Relaxed crystal structures

Tl2TeS2 (Cmc21), relaxed in HSEsol:
{"group": "Cmc2_1", "cell": {"a": 7.314, "b": 10.351, "c": 7.387}, "sites": [["Tl", "4a", 0, 0.0717, 0], ["Tl", "4a", 0, 0.399, 0.1688], ["Te", "4a", 0, 0.273, 0.6056], ["S", "8b", 0.2467, 0.3374, 0.8033]]}

Cd2TeS (Pna21), relaxed in HSEsol:
{"group": "Pna2_1", "cell": {"a": 7.519, "b": 8.67, "c": 7.095}, "sites": [["Te", "4a", 0.0888, 0.1226, 0], ["S", "4a", 0.0755, 0.6269, -0.0007], ["Cd", "4a", 0.1032, 0.1407, 0.3943], ["Cd", "4a", 0.0661, 0.6094, 0.3553]]}

Cu2TeS3 (Cc), relaxed in HSEsol:
{"group": "Cc", "cell": {"a": 6.373, "b": 10.866, "c": 7.261, "beta": 110.95}, "sites": [["Te", "4a", 0, 0.1373, 0], ["Cu", "4a", 0.0101, 0.4446, -0.0193], ["Cu", "4a", 0.9633, 0.7689, 0.9581], ["S", "4a", 0.6078, 0.1065, 0.8221], ["S", "4a", 0.0834, 0.2835, 0.7899], ["S", "4a", 0.1331, 0.9504, 0.92]]}

Ag2TeSeS2 (Cc), relaxed in HSEsol:
{"group": "Cc", "cell": {"a": 6.815, "b": 11.571, "c": 7.865, "beta": 114.68}, "sites": [["Te", "4a", 0, 0.145, 0], ["Ag", "4a", 0.0179, 0.4721, 0.0362], ["Ag", "4a", 0.9744, 0.8027, 0.9677], ["S", "4a", 0.6186, 0.1209, 0.8506], ["Se", "4a", 0.0443, 0.2988, 0.7922], ["S", "4a", 0.1034, 0.9833, 0.8785]]}

Ag2TeSe2S (Cc), relaxed in HSEsol:
{"group": "Cc", "cell": {"a": 6.978, "b": 11.818, "c": 8.033, "beta": 116.46}, "sites": [["Te", "4a", 0, 0.1467, 0], ["Ag", "4a", 0.0091, 0.4573, 0.0069], ["Ag", "4a", 0.9557, 0.7969, 0.9861], ["Se", "4a", 0.5989, 0.1247, 0.841], ["S", "4a", 0.0452, 0.285, 0.8062], ["Se", "4a", 0.0865, 0.9729, 0.8724]]}

Ag2TeSe2S (P21/c), relaxed in HSEsol:
{"group": "P2_1/c", "cell": {"a": 6.015, "b": 11.818, "c": 8.027, "beta": 87.67}, "sites": [["Te", "4e", 0.2941, 0.0967, 0.1732], ["Ag", "4e", 0.1949, 0.4433, 0.1693], ["Ag", "4e", 0.2285, 0.7736, 0.1223], ["S", "4e", 0.688, 0.123, 0.151], ["Se", "4e", 0.2595, 0.9389, 0.3782], ["Se", "4e", 0.215, 0.2615, 0.3614]]}
